Relaxed structures: amorphous SiO2/HfO2 with an oxide layer of 50% Lu and 50% Zr

Each slab has the added oxide between SiO2 below and HfO2 above. Learned potentials melted, quenched and relaxed it. DFT then relaxed only its middle, for up to 12 steps.

A slab (Hf24Lu4O110Si24Zr4), relaxed in r2SCAN:
166
Lattice="10.5 0 0 0 10.5 0 0 0 29" pbc="T T F"
O 9.89 1.242 5.114
O 2.17 0.05 5.154
O 4.675 0.869 5.179
O 7.197 1.579 5.356
O 4.207 8.718 5.516
O 5.341 3.475 5.635
Si 0.76 0.581 5.807
Si 3.661 10.243 5.784
Si 5.706 1.906 5.899
O 4.379 6.017 5.893
O 2.787 3.875 5.996
Si 8.631 1.666 6.107
Si 4.265 4.461 6.348
Si 4.683 7.5 6.506
O 0.191 9.733 6.513
O 1.183 1.843 6.732
O 8.65 3.185 6.696
O 0.354 4.46 6.664
O 6.298 7.531 6.768
Si 1.56 3.396 6.943
O 8.454 5.859 7.071
O 8.646 0.603 7.349
Si 9.352 4.511 7.3
O 3.704 10.429 7.409
O 5.608 1.663 7.516
Si 7.62 7.162 7.655
O 8.622 8.437 7.652
Si 9.533 9.768 7.656
O 3.813 7.754 7.862
O 4.452 4.374 7.973
Si 4.726 0.668 8.439
O 2.054 3.38 8.489
O 9.582 4.357 8.896
Si 3.6 3.424 9.071
O 10.306 9.63 9.091
O 7.692 6.556 9.183
O 4.02 1.861 9.296
Si 3.788 8.524 9.289
O 4.842 9.846 9.38
Si 9.121 5.832 9.645
O 10.335 6.957 9.631
O 2.163 8.618 9.569
Si 0.578 8.461 9.935
O 4.498 7.585 10.376
O 3.795 4.025 10.557
O 7.844 8.901 10.99
O 8.742 5.573 11.227
O 6.028 5.191 11.398
O 0.359 8.578 11.55
Si 4.498 4.758 11.812
O 7.879 1.004 11.884
Si 4.179 7.516 11.964
Si 7.351 9.954 12.059
Si 7.443 5.092 12.182
O 3.543 6.014 12.157
Lu 8.966 7.681 12.312
O 3.023 8.592 12.271
O 5.737 10.117 12.326
O 7.663 3.552 12.53
O 5.423 7.621 12.927
Si 7.544 2.047 13.07
O 4.682 3.932 13.205
O 7.651 6.138 13.403
Zr 1.484 8.644 13.438
O 8.08 9.375 13.464
O 6.083 1.672 13.722
Si 5.317 0.227 13.773
O 10.465 7.308 13.898
O 0.886 10.454 13.934
O 3.807 0.323 14.298
O 8.533 1.931 14.342
Si 4.873 4.194 14.802
Lu 6.205 7.354 14.755
O 2.892 8.196 14.996
O 5.887 9.724 14.997
O 1.328 2.467 15.068
O 4.503 5.751 15.148
Si 0.96 0.875 15.244
O 6.381 3.993 15.413
O 3.84 3.215 15.586
Lu 8.169 10.116 15.583
Zr 9.732 6.617 15.721
O 9.266 4.682 15.81
O 8.171 7.856 15.822
Zr 8.098 3.085 15.975
Si 2.298 3.348 16.03
Hf 3.817 9.703 16.035
O 10.06 0.766 16.086
O 1.849 4.912 16.111
O 2.065 0.345 16.35
O 7.094 1.246 16.444
Zr 3.062 6.693 16.442
O 0.877 7.506 16.426
O 4.986 7.905 16.559
O 2.078 2.907 17.627
O 2.753 8.712 17.741
O 4.784 10.174 17.894
O 7.388 3.127 18.008
O 4.413 5.864 18.023
O 7.371 9.67 17.956
Lu 0.643 1.053 18.083
O 9.972 2.91 18.05
O 9.914 6.217 18.081
O 7.067 6.274 18.122
Hf 6.217 1.134 18.212
O 4.879 2.766 18.235
O 10.182 9.619 18.224
O 1.955 6.207 18.288
Hf 6.152 8.08 18.275
Hf 0.776 4.512 18.399
Hf 0.848 7.962 18.455
Hf 6.002 4.559 18.565
O 2.353 0.863 19.407
Hf 3.456 2.576 19.625
Hf 3.495 9.671 19.562
Hf 8.734 9.76 19.633
O 7.583 1.071 19.68
Hf 8.715 2.825 19.666
Hf 3.356 6.18 19.735
Hf 8.595 6.301 19.671
O 2.263 4.297 19.807
O 4.856 7.989 19.877
O 7.556 8.054 19.872
O 7.499 4.554 20.007
O 2.258 8.042 20.043
O 4.816 0.954 20.13
O 10.046 1.058 20.065
O 10.085 4.525 20.082
O 10.046 7.912 20.122
O 4.794 4.545 20.174
O 3.69 2.738 21.765
O 8.941 2.732 21.761
O 3.682 6.247 21.769
O 8.934 6.242 21.762
O 3.68 9.745 21.766
O 8.931 9.743 21.759
O 0.968 2.74 21.953
O 6.217 2.74 21.953
O 0.961 6.242 21.96
O 6.209 6.243 21.963
O 0.959 9.743 21.96
O 6.208 9.741 21.961
Hf 5.096 0.992 22.248
Hf 10.346 0.992 22.245
Hf 5.101 4.489 22.25
Hf 10.352 4.487 22.244
Hf 10.345 7.993 22.246
Hf 5.094 7.993 22.254
Hf 2.433 2.74 23.348
Hf 7.685 2.737 23.344
Hf 7.684 6.24 23.347
Hf 7.681 9.74 23.346
Hf 2.431 6.242 23.351
Hf 2.429 9.743 23.35
O 3.724 0.992 23.723
O 8.975 0.987 23.719
O 3.728 4.491 23.718
O 8.979 4.486 23.712
O 3.723 7.997 23.726
O 8.975 7.992 23.717
O 1.282 0.995 23.775
O 6.534 0.993 23.774
O 1.288 4.489 23.773
O 6.54 4.488 23.774
O 1.282 7.992 23.773
O 6.535 7.991 23.776

A slab (Hf24Lu4O110Si24Zr4), relaxed in r2SCAN:
166
Lattice="10.5 0 0 0 10.5 0 0 0 29" pbc="T T F"
O 2.688 8.373 5.092
O 5.634 8.903 5.131
O 8.114 7.74 5.189
O 8.917 5.226 5.424
O 0.233 7.231 5.413
O 9.83 2.774 5.636
O 7.098 3.295 5.84
O 2.514 5.866 5.761
Si 4.132 8.754 5.793
O 1.936 1.716 5.912
Si 9.237 6.753 5.851
Si 1.753 7.309 5.939
Si 7.04 8.724 5.935
O 4.581 2.198 6.101
Si 8.638 3.799 6.137
O 4.945 4.82 6.082
O 7.721 10.191 6.155
O 3.812 10.216 6.401
O 10.269 0.332 6.508
Si 0.407 1.832 6.463
Si 5.612 3.394 6.505
Si 3.354 1.25 6.613
Si 3.883 5.871 6.657
O 4.424 7.41 6.681
Si 8.854 0.055 7.267
O 9.16 6.843 7.474
O 6.888 8.104 7.457
O 1.863 7.658 7.558
O 8.757 3.938 7.764
O 0.353 2.418 8.002
O 8.46 1.379 8.117
O 5.71 3.415 8.109
O 3.043 1.366 8.181
O 3.432 5.638 8.212
Si 8.254 7.881 8.329
O 9.001 9.326 8.312
Si 9.342 2.672 8.595
Si 2.546 6.866 8.836
Si 5.18 3.076 9.599
O 3.552 7.942 9.615
Si 3.321 1.677 9.731
O 8.134 7.265 9.794
O 4.974 1.455 9.915
O 3.548 3.318 9.864
O 1.518 6.348 9.946
O 9.163 2.967 10.134
O 6.128 3.913 10.592
O 2.247 0.972 10.698
Si 4.478 7.701 10.921
O 6.022 8.289 10.929
O 4.678 6.088 10.96
Si 7.406 7.492 11.196
O 0.085 4.808 11.384
Si 9.79 3.421 11.549
Si 1.125 6.024 11.486
Si 5.743 5.084 11.629
O 0.108 9.999 11.554
Si 1.092 0.815 11.865
O 0.263 2.199 11.937
O 7.088 6.044 11.91
O 0.371 7.361 12.059
O 8.439 8.329 12.182
O 3.786 8.276 12.259
Si 10.098 8.72 12.423
O 2.333 5.618 12.466
O 8.64 3.697 12.626
O 5.192 4.466 13
O 1.7 0.599 13.31
Si 4.02 8.335 13.879
Hf 3.443 4.974 13.979
O 10.078 9.046 14.026
Zr 7.891 4.642 14.207
O 7.546 0.234 14.319
O 5.472 8.948 14.254
Lu 7.64 8.634 14.4
O 4.037 6.79 14.469
O 2.756 9.039 14.563
O 7.028 6.385 14.751
O 7.018 2.93 14.899
O 1.933 4.142 14.941
Zr 1.215 10.166 15.021
Si 7.931 1.517 15.172
O 9.509 1.797 15.281
O 9.407 4.577 15.386
O 4.814 4.653 15.745
O 1.542 1.52 15.875
Hf 0.423 3.257 15.866
O 4.352 1.332 16.058
Hf 5.547 6.63 16.273
O 7.215 8.412 16.439
Lu 5.515 10.022 16.404
Hf 5.426 2.887 16.465
O 7.16 1.258 16.607
O 4.497 8.217 16.672
O 1.715 9.812 16.988
Zr 2.556 1.184 17.629
O 1.245 3.356 17.711
O 6.638 6.231 17.922
O 1.587 6.385 18.011
O 3.952 2.991 18.066
O 6.554 3.215 18.111
O 4.158 6.19 18.086
Lu 2.831 8.194 18.117
O 9.124 3.018 18.188
O 9.148 10.057 18.221
O 3.971 10.283 18.189
O 9.058 6.521 18.295
O 6.598 10.055 18.349
Hf 7.936 8.273 18.431
Zr 2.645 4.779 18.5
Hf 7.91 1.238 18.581
Hf 7.985 4.78 18.672
O 1.187 1.198 19.216
O 1.263 8.556 19.573
Hf 0.091 3.003 19.674
Hf 5.337 6.457 19.747
Lu 0.188 6.606 19.692
Hf 5.229 2.995 19.814
O 6.528 8.088 19.825
Hf 0.004 10.008 19.773
Hf 5.182 10.065 19.806
O 6.523 1.39 19.994
O 1.313 4.594 19.98
O 6.535 4.785 20.078
O 4.018 8.253 20.108
O 9.266 1.327 20.217
O 3.96 4.729 20.203
O 9.252 4.657 20.212
O 9.2 8.384 20.2
O 4.022 1.321 20.277
O 5.133 3.034 21.882
O 10.384 3.026 21.884
O 5.139 6.526 21.882
O 10.388 6.529 21.881
O 5.138 10.024 21.885
O 10.387 10.026 21.884
O 2.608 3.027 22.079
O 7.858 3.028 22.078
O 2.614 6.529 22.073
O 7.863 6.529 22.081
O 2.611 10.028 22.079
O 7.861 10.026 22.076
Hf 3.724 1.278 22.368
Hf 8.976 1.278 22.368
Hf 3.727 4.778 22.366
Hf 8.975 4.778 22.367
Hf 3.73 8.279 22.368
Hf 8.98 8.278 22.369
Hf 1.138 3.026 23.468
Hf 6.388 3.028 23.465
Hf 1.145 6.527 23.463
Hf 6.392 6.527 23.468
Hf 1.142 10.025 23.467
Hf 6.395 10.026 23.466
O 5.098 1.283 23.837
O 10.347 1.278 23.841
O 5.095 4.781 23.842
O 10.348 4.78 23.838
O 5.103 8.277 23.842
O 10.354 8.279 23.841
O 2.288 1.276 23.895
O 7.538 1.276 23.891
O 2.289 4.778 23.889
O 7.537 4.776 23.892
O 2.295 8.276 23.891
O 7.544 8.279 23.893

A slab (Hf24Lu4O110Si24Zr4), relaxed in r2SCAN:
166
Lattice="10.5 0 0 0 10.5 0 0 0 29" pbc="T T F"
O 8.064 9.692 5.093
O 6.904 7.275 5.335
O 8.141 2.042 5.535
O 1.685 6.778 5.604
O 9.667 7.594 5.609
O 1.143 9.414 5.598
O 4.306 6.373 5.731
Si 8.178 8.204 5.798
O 1.596 1.596 5.912
O 2.412 4.269 5.972
Si 8.206 0.493 6.088
Si 0.683 7.931 6.132
O 10.346 3.455 6.287
Si 2.838 5.842 6.258
Si 5.647 7.048 6.387
Si 0.858 0.258 6.48
Si 1.409 3.101 6.545
O 9.749 0.4 6.602
Si 8.802 3.103 6.611
O 8.108 4.556 6.786
O 5.395 8.51 7.116
O 6.993 0.261 7.183
O 7.948 8.412 7.419
O 6.148 6.028 7.535
O 0.767 7.976 7.762
O 2.857 6.079 7.852
Si 6.639 9.309 7.851
O 8.52 2.298 8.008
O 1.36 10.481 8.003
O 1.627 2.932 8.132
Si 7.375 5.182 8.103
Si 0.899 9.18 8.853
O 6.852 3.969 9.037
O 8.204 6.061 9.201
Si 7.795 2.688 9.404
Si 3.004 5.603 9.386
O 6.602 9.45 9.439
O 2.943 1.289 9.52
O 3.461 4.022 9.516
Si 2.404 2.787 9.561
O 10.059 9.403 9.72
O 2.302 9.149 9.752
O 4.204 6.555 9.908
O 6.895 1.51 10.045
O 1.714 5.797 10.31
O 8.972 3.127 10.441
Si 3.055 10.455 10.423
Si 6.236 0.114 10.507
O 4.653 0.055 10.618
Si 7.869 6.341 10.771
O 1.685 2.798 11.041
O 8.433 7.825 11.075
O 6.338 6.148 11.226
Si 9.743 8.733 11.159
Si 4.838 6.747 11.356
O 0.59 8.037 11.695
O 5.035 8.299 11.721
O 8.655 5.365 11.795
Si 9.072 3.798 11.919
O 2.384 10.493 11.892
O 6.761 10.235 12.018
Lu 1.565 6.17 12.313
O 9.6 9.859 12.356
O 0.091 4.067 12.499
O 3.798 6.245 12.499
Si 1.448 3.12 12.619
Si 5.863 9.085 12.832
O 8.251 2.884 12.931
Zr 1.169 9.661 13.184
O 2.441 4.216 13.272
O 7.072 8.207 13.517
O 1.194 1.836 13.594
O 4.94 9.774 13.921
O 6.126 4.937 14.035
O 1.337 7.844 14.045
Zr 8.474 9.784 14.161
Lu 7.036 3.113 14.54
Lu 4.011 5.268 14.476
O 10.331 10.307 14.787
O 7.29 0.619 14.979
Zr 7.159 6.49 15.036
O 2.346 10.135 15.035
O 5.343 7.115 15.234
O 8.563 8.175 15.426
O 8.255 4.617 15.538
Hf 1.229 1.285 15.566
Lu 5.333 0.102 15.711
O 5.132 2.252 15.653
O 2.934 6.745 15.758
O 2.173 3.14 16.039
Hf 1.647 8.326 16.017
O 4.792 4.7 16.506
O 10.09 2.026 16.592
Si 5.245 3.238 16.967
Hf 4.516 7.16 17.047
Hf 8.965 3.692 17.168
O 0.256 4.642 17.215
O 7.122 6.836 17.212
O 0.119 7.55 17.188
O 6.892 3.106 17.32
Si 1.745 3.974 17.369
O 5.435 9.189 17.442
O 1.167 10.377 17.368
Hf 8.742 8.224 17.472
O 2.93 8.447 17.572
O 2.466 5.318 18.005
O 8.826 10.075 18.042
O 4.742 2.533 18.349
Hf 10.206 0.904 18.382
O 1.709 2.708 18.447
O 8.672 4.953 18.665
O 4.994 6.171 18.734
O 8.823 2.322 18.888
Zr 0.008 6.033 18.95
O 8.858 7.303 19.241
Hf 7.049 6.147 19.316
Hf 2.119 9.347 19.336
Hf 6.938 2.504 19.438
O 3.589 0.295 19.485
Hf 5.238 9.468 19.453
Hf 3.144 2.339 19.727
Hf 3.211 5.944 19.797
O 1.118 7.603 19.88
O 3.72 8.145 19.896
O 0.896 0.526 19.962
O 6.196 0.738 19.967
O 6.425 4.301 20.022
O 0.88 4.689 20.042
O 6.361 7.926 20.03
O 3.717 4.147 20.224
O 2.234 2.527 21.638
O 7.49 2.524 21.646
O 2.238 6.023 21.637
O 7.489 6.018 21.642
O 2.234 9.521 21.637
O 7.483 9.527 21.644
O 4.959 2.523 21.831
O 10.21 2.528 21.842
O 4.962 6.024 21.839
O 10.211 6.027 21.834
O 4.958 9.526 21.839
O 10.204 9.524 21.829
Hf 0.82 0.774 22.117
Hf 6.074 0.776 22.129
Hf 0.825 4.278 22.123
Hf 6.076 4.273 22.125
Hf 0.824 7.777 22.119
Hf 6.072 7.775 22.125
Hf 3.486 2.523 23.221
Hf 8.738 2.525 23.232
Hf 3.486 6.023 23.225
Hf 8.739 6.024 23.227
Hf 3.483 9.523 23.224
Hf 8.738 9.523 23.226
O 2.187 0.774 23.59
O 4.628 0.778 23.65
O 7.44 0.778 23.605
O 9.882 0.769 23.645
O 2.188 4.279 23.6
O 4.631 4.269 23.645
O 7.441 4.274 23.604
O 2.191 7.776 23.594
O 4.632 7.773 23.65
O 7.443 7.773 23.596
O 9.885 7.776 23.647
O 9.884 4.279 23.65

A slab (Hf24Lu4O110Si24Zr4), relaxed in r2SCAN:
166
Lattice="10.5 0 0 0 10.5 0 0 0 29" pbc="T T F"
O 3.106 8.949 5.114
O 0.48 10.253 5.143
O 5.95 8.423 5.266
O 4.925 0.256 5.595
O 8.492 9.428 5.702
O 8.967 1.576 5.844
Si 4.584 9.181 5.792
Si 1.683 9.349 5.837
O 7.892 6.78 5.94
Si 9.61 0.079 6.022
Si 7.364 8.308 6.11
O 0.907 7.991 6.231
O 6.48 2.259 6.358
O 8.209 4.13 6.534
O 10.202 5.732 6.653
Si 5.309 1.259 6.799
Si 8.014 2.541 6.766
Si 8.597 5.654 6.884
O 2.145 10.183 7.149
O 3.987 2.076 7.167
Si 0.682 6.831 7.309
O 4.511 8.769 7.386
O 10.131 0.107 7.579
O 2.105 6.207 7.681
O 7.072 8.589 7.693
Si 1.116 0.447 8.142
O 5.833 0.377 8.062
O 1.533 2.036 8.127
O 8.243 2.182 8.338
Si 5.747 9.278 8.332
Si 3.064 2.583 8.366
O 3.358 4.165 8.433
O 8.265 6.064 8.434
O 0.012 7.313 8.714
Si 2.675 5.5 9
O 3.874 6.521 9.378
Si 9.175 6.841 9.574
O 1.236 0.017 9.708
Si 7.549 1.738 9.711
O 6.154 2.568 9.692
O 3.57 1.975 9.791
O 5.45 8.677 9.858
O 7.428 0.167 9.972
O 1.752 5.158 10.252
O 8.383 7.921 10.41
Si 4.638 7.373 10.461
Si 4.885 2.36 10.663
O 9.793 5.831 10.733
O 8.454 2.303 10.972
O 5.709 6.392 11.204
Si 0.998 0.258 11.291
O 4.657 3.857 11.294
Si 0.695 5.527 11.42
Lu 7.176 9.256 11.425
O 9.9 0.14 11.599
O 3.632 7.868 11.61
O 5.201 1.208 11.725
O 1.326 1.817 11.884
Si 5.207 5.119 12.093
Si 8.861 1.275 12.154
O 1.383 6.685 12.349
O 1.886 9.886 12.273
O 0.546 4.289 12.44
O 7.68 0.423 12.797
Si 2.899 7.032 12.787
O 3.828 5.613 12.936
Si 0.575 2.793 12.957
O 6.373 4.747 13.133
O 9.611 2.189 13.3
O 5.875 9.195 13.287
Zr 5.721 0.905 13.678
O 3.972 2.243 13.788
Lu 2.526 0.548 13.894
O 3.039 7.808 14.199
O 1.434 2.68 14.347
Zr 3.426 3.909 14.728
Si 6.43 5.209 14.717
O 6.294 6.834 14.77
O 6.78 1.948 14.889
O 4.307 10.397 14.868
Hf 4.999 8.51 14.957
O 2.158 5.49 15.247
O 5.154 4.513 15.408
O 1.16 0.218 15.499
O 7.815 4.972 15.509
O 10.36 7.989 15.79
Zr 1.838 7.178 16.101
Lu 8.215 7.207 16.106
Lu 8.117 2.669 16.244
O 6.529 8.826 16.301
Hf 1.015 2.204 16.388
O 10.112 3.669 16.385
O 2.988 3.071 16.501
O 3.529 8.353 16.637
O 9.755 1.2 16.945
Zr 10.462 9.775 16.981
O 7.422 1.142 17.848
O 1.629 0.661 17.935
O 4.442 5.846 17.887
O 1.403 5.889 17.875
O 8.88 6.253 17.88
O 1.306 8.534 17.93
O 8.697 8.956 17.859
O 4.847 0.104 18.079
Hf 6.769 9.745 18.063
O 7.965 3.764 18.207
Hf 3.062 9.634 18.232
O 1.306 3.314 18.254
Hf 3.253 4.231 18.266
Hf 10.065 4.498 18.263
O 5.242 3.359 18.364
Si 6.606 3.905 19.086
O 6.568 7.95 19.219
Hf 4.867 6.777 19.51
O 3.284 8.067 19.528
Hf 4.933 1.54 19.588
Hf 8.466 1.555 19.579
Hf 1.289 1.751 19.64
Hf 1.393 7.046 19.589
Hf 8.632 7.279 19.572
O 3.228 2.695 19.664
O 9.948 2.913 19.656
O 6.511 5.322 19.893
O 6.707 0.131 20.047
O 3.141 0.232 20.034
O 10.135 0.403 19.969
O 3.1 5.469 20.033
O 10.189 5.615 20.011
O 10.278 8.148 19.98
O 6.724 2.697 20.171
O 1.403 1.37 21.666
O 4.904 1.37 21.669
O 8.404 1.371 21.669
O 1.405 6.622 21.675
O 4.904 6.618 21.672
O 8.408 6.622 21.672
O 1.408 4.095 21.864
O 4.906 4.091 21.866
O 8.407 4.095 21.869
O 1.407 9.343 21.867
O 4.907 9.341 21.863
O 8.406 9.343 21.866
Hf 3.158 10.456 22.149
Hf 3.157 5.209 22.154
Hf 6.657 5.207 22.154
Hf 10.157 5.21 22.156
Hf 6.658 10.458 22.152
Hf 10.156 10.458 22.15
Hf 1.407 2.62 23.251
Hf 4.906 2.619 23.255
Hf 8.407 2.62 23.255
Hf 1.406 7.872 23.259
Hf 4.906 7.871 23.256
Hf 8.406 7.871 23.256
O 3.156 1.324 23.62
O 6.657 1.324 23.626
O 10.156 1.325 23.622
O 3.158 6.575 23.628
O 6.657 6.575 23.625
O 10.155 6.576 23.63
O 3.156 3.766 23.679
O 6.655 3.765 23.681
O 10.159 3.765 23.679
O 3.158 9.017 23.68
O 6.655 9.016 23.68
O 10.156 9.019 23.679

A slab (Hf24Lu4O110Si24Zr4), relaxed in r2SCAN:
166
Lattice="10.5 0 0 0 10.5 0 0 0 29" pbc="T T F"
O 5.563 3.87 5.253
O 8.309 4.967 5.267
O 2.836 3.386 5.487
O 0.028 6.51 5.527
O 0.514 9.245 5.642
O 0.252 3.848 5.75
O 1.137 1.319 5.945
Si 7.028 4.199 5.955
Si 9.777 5.136 5.989
O 6.629 0.207 6.147
Si 4.324 3.213 6.129
O 9.182 0.542 6.166
O 7.637 2.713 6.163
Si 1.472 2.885 6.223
O 4.456 1.588 6.258
O 4.326 9.26 6.306
Si 0.607 7.782 6.357
Si 0.201 0.11 6.478
Si 5.103 0.162 6.699
Si 7.81 1.194 6.663
O 2.194 7.564 6.675
O 6.644 5.121 7.25
Si 3.623 8.075 7.245
O 4.559 6.758 7.459
O 4.365 4.037 7.552
O 9.522 5.233 7.576
O 10.154 7.907 7.68
O 1.792 2.909 7.815
Si 5.218 5.362 8.018
O 0.399 10.289 8.099
O 5.194 0.178 8.307
O 7.838 1.337 8.265
O 3.38 8.829 8.671
Si 10.381 8.952 8.912
Si 9.385 4.871 9.115
O 10.267 2.028 9.265
Si 1.089 2.963 9.268
O 8.314 3.695 9.271
Si 8.648 2.106 9.42
Si 4.305 9.927 9.46
O 0.47 4.48 9.558
O 5.21 5.44 9.624
O 0.966 8.255 9.85
O 9.026 9.291 9.77
O 9.221 6.067 10.149
O 3.307 0.386 10.269
O 2.133 2.664 10.432
O 2.699 6.151 10.397
O 5.345 9.317 10.554
Zr 0.762 6.499 10.758
O 8.211 1.638 10.889
Si 4.187 5.811 10.85
Si 2.757 1.46 11.346
Si 8.745 8.714 11.251
O 7.342 7.837 11.401
O 6.278 3.215 11.615
O 4.859 7.015 11.684
Si 5.783 8.318 11.745
O 9.884 7.722 11.78
O 4.083 4.617 11.927
Si 7.767 2.69 12.061
O 4.005 2.034 12.231
O 8.732 3.943 12.193
O 1.679 0.915 12.384
Si 4.909 3.354 12.45
O 8.652 9.802 12.457
Lu 8.563 5.968 12.586
O 0.597 5.71 12.674
O 5.745 8.88 13.248
O 7.623 1.898 13.474
Si 9.024 9.243 13.923
O 5.285 3.546 14.036
O 7 6.066 14.146
O 9.122 7.641 14.131
Si 0.653 5.501 14.266
Lu 1.389 1.044 14.414
O 10.348 9.942 14.553
O 1.468 4.159 14.685
O 9.601 5.132 14.724
Hf 6.426 2.108 15.013
O 7.815 9.62 15.012
O 5.237 0.455 15.06
O 1.21 6.779 15.112
Hf 5.809 8.97 15.225
O 4.225 7.705 15.42
O 2.946 2.284 15.475
Zr 5.69 5.357 15.541
O 2.592 10.096 15.529
O 10.399 1.925 15.739
O 7.223 4.004 15.736
Si 2.585 3.84 15.83
O 3.723 4.957 15.759
Hf 8.481 6.702 15.802
Zr 2.422 8.163 15.921
Zr 9.112 3.391 16.233
Lu 9.266 0.122 16.334
O 7.889 1.673 16.339
O 6.605 7.161 16.366
Hf 3.959 0.889 16.689
O 5.256 2.453 16.825
O 9.208 8.205 17
O 9.13 5.303 17.19
O 1.93 3.881 17.345
O 5.296 9.777 17.292
O 2.168 1.11 17.826
O 5.7 4.847 17.821
O 2.111 8.51 17.901
O 9.209 3.009 18.319
O 9.316 10.384 18.432
Hf 5.624 2.938 18.739
O 4.387 1.276 18.842
Hf 9.14 8.277 18.96
Hf 1.97 2.918 19.053
Hf 9.184 5.021 19.159
O 10.418 6.642 19.192
O 7.803 6.69 19.209
Hf 1.986 10.225 19.233
Hf 5.67 10.226 19.211
O 6.977 1.415 19.282
Hf 5.9 5.992 19.38
O 4.116 6.721 19.36
Lu 2.057 6.989 19.547
Hf 9.098 1.425 19.55
O 3.836 3.65 19.728
O 0.661 1.416 19.756
O 0.501 4.094 19.83
O 7.204 4.143 19.813
O 7.336 9.167 19.786
O 3.79 9.422 19.838
O 0.483 9.018 19.858
O 2.116 0.079 21.414
O 5.621 0.076 21.413
O 9.12 0.08 21.414
O 2.125 5.329 21.427
O 5.624 5.328 21.427
O 9.127 5.333 21.433
O 2.12 2.802 21.619
O 5.623 2.801 21.616
O 9.123 2.805 21.622
O 2.125 8.049 21.611
O 5.623 8.047 21.612
O 9.124 8.052 21.62
Hf 0.373 3.92 21.915
Hf 3.873 3.917 21.908
Hf 7.373 3.919 21.913
Hf 0.375 9.167 21.896
Hf 3.874 9.165 21.894
Hf 7.372 9.165 21.898
Hf 2.12 1.327 23.002
Hf 5.621 1.327 23.001
Hf 9.12 1.327 23.003
Hf 2.126 6.582 23.009
Hf 5.624 6.581 23.01
Hf 9.126 6.584 23.016
O 0.368 0.032 23.371
O 3.871 0.034 23.365
O 7.37 0.032 23.37
O 0.371 2.474 23.436
O 3.871 2.475 23.431
O 7.37 2.474 23.435
O 0.381 5.286 23.391
O 3.876 5.285 23.382
O 7.374 5.286 23.388
O 0.378 7.73 23.429
O 3.874 7.731 23.43
O 7.372 7.729 23.431
